Relaxed surfaces of Pd2AsSe (P21/c)

Miller indices refer to the conventional cell with roughly a = 8.1 Å, b = 6.3 Å, c = 5.9 Å, beta = 97.5°. A slab's termination, or an adsorbate's site, needn't be the most stable one. Unless it was free, the lattice is the bulk crystal's, which may come from another functional.

A (100) slab (8 As, 16 Pd and 8 Se atoms), relaxed in r2SCAN:
32
Lattice="5.832 0 0 0 6.2965 0 0 0 27.9803" pbc="T T F"
Se 4.556 3.498 7.099
Se 1.64 5.946 7.099
Pd 5.747 1.364 7.588
Pd 2.831 1.785 7.588
Pd 3.019 4.461 9.017
Pd 0.102 4.984 9.017
As 4.106 0.482 9.233
As 1.19 2.666 9.233
As 4.597 3.698 10.874
As 1.681 5.747 10.874
Pd 5.714 1.337 10.995
Pd 2.798 1.811 10.995
Pd 2.923 4.536 12.68
Pd 0.007 4.909 12.68
Se 4.145 0.458 12.949
Se 1.229 2.691 12.949
Se 3.673 3.606 15.032
Se 0.757 5.839 15.032
Pd 4.896 1.388 15.3
Pd 1.98 1.76 15.3
Pd 2.105 4.485 16.985
Pd 5.021 4.959 16.985
As 3.222 0.55 17.107
As 0.306 2.599 17.107
As 3.713 3.63 18.747
As 0.797 5.814 18.747
Pd 4.8 1.313 18.963
Pd 1.884 1.836 18.963
Pd 2.071 4.512 20.392
Pd 4.987 4.933 20.392
Se 3.262 0.35 20.882
Se 0.346 2.798 20.882

A (110) slab (12 As, 24 Pd and 12 Se atoms), relaxed in r2SCAN:
48
Lattice="5.832 0 0 0.9294 10.1166 0 0 0 28.4591" pbc="T T F"
Se 1.701 1.718 7.231
As 5.561 7.864 7.671
Pd 3.83 9.616 7.882
Pd 6.711 10.061 7.869
Se 2.193 5.475 8.116
Pd 5.861 2.78 8.805
Pd 2.915 3.176 8.995
As 4.153 1.052 9.342
Pd 3.818 6.956 9.323
As 2.217 8.816 9.514
Pd 0.8 6.795 9.705
Se 4.637 4.561 10.175
As 1.236 2.27 10.882
Pd 5.743 0.116 11.139
Se 5.072 8.083 11.319
Pd 2.866 0.435 11.464
Se 1.71 5.828 11.971
Pd 3.017 3.484 12.248
Pd 5.915 3.832 12.588
As 4.65 1.631 12.863
Se 2.139 9.523 13.304
Pd 5.823 6.855 13.496
Pd 2.903 7.084 13.876
As 4.145 4.942 14.087
As 1.687 2.896 14.372
Pd 2.929 0.753 14.583
Pd 5.841 0.983 14.963
Se 4.623 8.431 15.156
As 1.182 6.207 15.597
Pd 5.749 4.006 15.871
Pd 2.815 4.354 16.211
Se 4.122 2.009 16.488
Pd 2.966 7.403 16.995
Se 1.689 9.871 17.14
Pd 5.921 7.722 17.32
As 4.596 5.568 17.577
Se 1.195 3.276 18.285
Pd 5.032 1.042 18.754
As 4.544 9.138 18.945
Pd 2.014 0.881 19.136
As 1.679 6.786 19.118
Pd 2.917 4.662 19.464
Pd 5.803 5.058 19.654
Se 3.639 2.362 20.343
Pd 5.883 7.894 20.59
Pd 2.931 8.339 20.577
As 1.2 10.091 20.789
Se 4.131 6.12 21.228
